Relaxed surfaces of SrOLi4 (P4/nmm)

Miller indices refer to the conventional cell with roughly a = 3.6 Å, c = 17.7 Å. A slab's termination, or an adsorbate's site, needn't be the most stable one. Unless it was free, the lattice is the bulk crystal's, which may come from another functional.

A (001) slab (8 Li, 2 O and 2 Sr atoms), relaxed in r2SCAN with the first 5 atoms held:
12
Lattice="3.6654 0 0 0 3.6654 0 0 0 30.9597" pbc="T T F"
Li 2.749 2.749 12.526
Li 0.916 0.916 13.982
Li 2.749 2.749 15.671
Li 0.916 0.916 17.052
Li 2.749 2.749 18.808
Li 0.916 0.916 7.633
Li 2.749 2.749 9.324
Li 0.916 0.916 10.867
Sr 0.916 0.916 20.713
O 2.749 2.749 20.732
O 0.916 0.916 23.134
Sr 2.749 2.749 23.256

A (001) slab (8 Li, 2 O and 2 Sr atoms), relaxed in r2SCAN:
12
Lattice="3.6654 0 0 0 3.6654 0 0 0 30.3893" pbc="T T F"
Sr 2.749 2.749 7.423
O 0.916 0.916 7.6
Li 0.916 0.916 9.465
Li 2.749 2.749 11.28
Li 0.916 0.916 12.781
Li 2.749 2.749 14.434
Li 0.916 0.916 15.956
Li 2.749 2.749 17.608
Li 0.916 0.916 19.109
Li 2.749 2.749 20.925
O 2.749 2.749 22.789
Sr 0.916 0.916 22.967

A (110) slab (32 Li, 8 O and 8 Sr atoms), relaxed in r2SCAN:
48
Lattice="5.1836 0 0 0 17.469 0 0 0 23.1754" pbc="T T F"
Li 2.592 3.021 7.564
Li 2.592 6.291 7.611
Li 0 11.178 7.611
Li 0 14.448 7.564
Sr 0 1.215 7.728
Sr 2.592 16.254 7.728
O 2.592 1.188 7.824
O 0 16.281 7.824
Li 0 7.958 7.886
Li 2.592 9.511 7.886
Li 0 4.924 7.979
Li 2.592 12.545 7.979
Li 2.592 4.891 10.078
Li 0 12.578 10.078
O 0 1.242 10.265
Sr 2.592 1.281 10.299
Li 0 3.166 10.295
Li 2.592 7.986 10.251
Li 0 9.483 10.251
Li 2.592 14.303 10.295
Sr 0 16.188 10.299
O 2.592 16.227 10.265
Li 0 6.299 10.492
Li 2.592 11.17 10.492
Li 2.592 6.299 12.684
Li 0 11.17 12.684
O 2.592 1.242 12.91
Sr 0 1.281 12.876
Li 2.592 3.166 12.88
Li 0 7.986 12.924
Li 2.592 9.483 12.924
Li 0 14.303 12.88
O 0 16.227 12.91
Sr 2.592 16.188 12.876
Li 0 4.891 13.097
Li 2.592 12.578 13.097
Li 2.592 4.924 15.196
Li 0 12.545 15.196
Li 2.592 7.958 15.289
Li 0 9.511 15.289
O 0 1.188 15.352
Sr 2.592 1.215 15.448
Sr 0 16.254 15.448
O 2.592 16.281 15.352
Li 0 3.021 15.611
Li 0 6.291 15.565
Li 2.592 11.178 15.565
Li 2.592 14.448 15.611

A (111) slab (32 Li, 8 O and 8 Sr atoms), relaxed in r2SCAN with the first 19 atoms held:
48
Lattice="5.1836 0 0 2.5918 17.6602 0 0 0 25.4522" pbc="T T F"
Li 5.184 10.079 10.973
Li 2.592 11.445 11.176
Li 5.184 13.183 11.433
Sr 2.592 15.072 11.714
O 5.184 15.102 11.718
O 2.592 17.555 12.082
Sr 5.184 17.586 12.087
Li 5.184 1.815 12.367
Li 2.592 3.552 12.625
Li 5.184 4.918 12.827
Li 2.592 6.588 13.075
Li 5.184 8.029 13.289
Li 2.592 9.699 13.537
Li 5.184 11.065 13.739
Li 2.592 12.803 13.997
O 2.592 14.722 14.282
Sr 5.184 14.691 14.277
O 5.184 17.175 14.646
Sr 2.592 17.206 14.651
Li 5.184 5.049 7.882
Li 2.592 7.022 8.06
Li 5.184 8.604 8.318
Li 2.592 10.369 8.465
Li 5.184 11.781 8.74
Li 2.592 13.712 8.781
Sr 5.184 15.506 9.178
O 2.592 15.502 9.284
Sr 5.184 0.25 9.524
Li 2.592 2.07 9.482
O 2.592 0.202 9.622
Li 2.592 5.102 10.198
Li 5.184 3.809 10.327
Li 5.184 6.828 10.511
Li 2.592 8.357 10.704
Li 2.592 1.43 14.969
Li 2.592 4.562 15.118
Li 5.184 3.148 15.347
Li 5.184 6.142 15.681
Li 2.592 7.612 15.768
Li 5.184 9.339 16.063
Li 2.592 10.707 16.172
Li 5.184 12.559 16.718
O 5.184 14.413 16.732
Sr 2.592 14.377 16.828
O 2.592 16.775 17.085
Sr 5.184 16.78 17.184
Li 5.184 0.892 17.598
Li 2.592 3.063 17.56

A (112) slab (40 Li, 10 O and 10 Sr atoms), relaxed in r2SCAN with the first 21 atoms held:
60
Lattice="5.1836 0 0 0 18.2218 0 0 0 27.648" pbc="T T F"
Li 0 6.491 11.796
O 2.592 16.093 11.942
Sr 0 16.123 11.951
Li 2.592 8.11 12.277
Li 2.592 17.953 12.494
Li 0 9.434 12.669
Li 0 1.415 12.994
Li 2.592 11.118 13.169
Li 2.592 2.739 13.386
Sr 0 12.948 13.712
O 2.592 12.978 13.721
Li 0 4.358 13.867
Li 2.592 5.754 14.281
O 0 15.355 14.427
Sr 2.592 15.385 14.435
Li 0 7.372 14.761
Li 0 17.216 14.979
Li 2.592 8.696 15.154
Li 2.592 0.678 15.478
Li 0 10.38 15.654
Li 0 2.002 15.871
Li 0 10.585 7.827
Li 0 2.607 8.036
Li 2.592 12.771 8.12
Li 2.592 4.166 8.567
Sr 0 14.46 8.782
O 2.592 14.453 8.874
Li 0 5.79 8.964
Li 2.592 7.322 9.287
Sr 2.592 16.803 9.435
O 0 16.719 9.585
Li 0 0.325 9.858
Li 0 8.75 10.042
Li 2.592 10.221 9.98
Li 2.592 2.081 10.481
Li 0 11.856 10.633
Li 0 3.448 10.815
O 0 13.701 11.211
Sr 2.592 13.676 11.238
Li 2.592 5.138 11.368
O 0 12.216 16.244
Sr 2.592 12.164 16.196
Li 2.592 3.557 16.49
Li 0 5.135 16.815
O 2.592 14.602 16.936
Sr 0 14.653 16.876
Li 2.592 6.778 17.398
Li 0 8.136 17.395
Li 2.592 16.464 17.463
Li 0 18.175 17.865
Li 2.592 9.747 18.499
Li 2.592 1.105 18.582
O 2.592 11.623 18.626
Li 0 3.021 18.731
Sr 0 11.578 18.705
Li 2.592 4.51 19.244
Sr 2.592 13.906 19.346
O 0 13.97 19.286
Li 0 6.455 19.625
Li 0 15.736 19.849
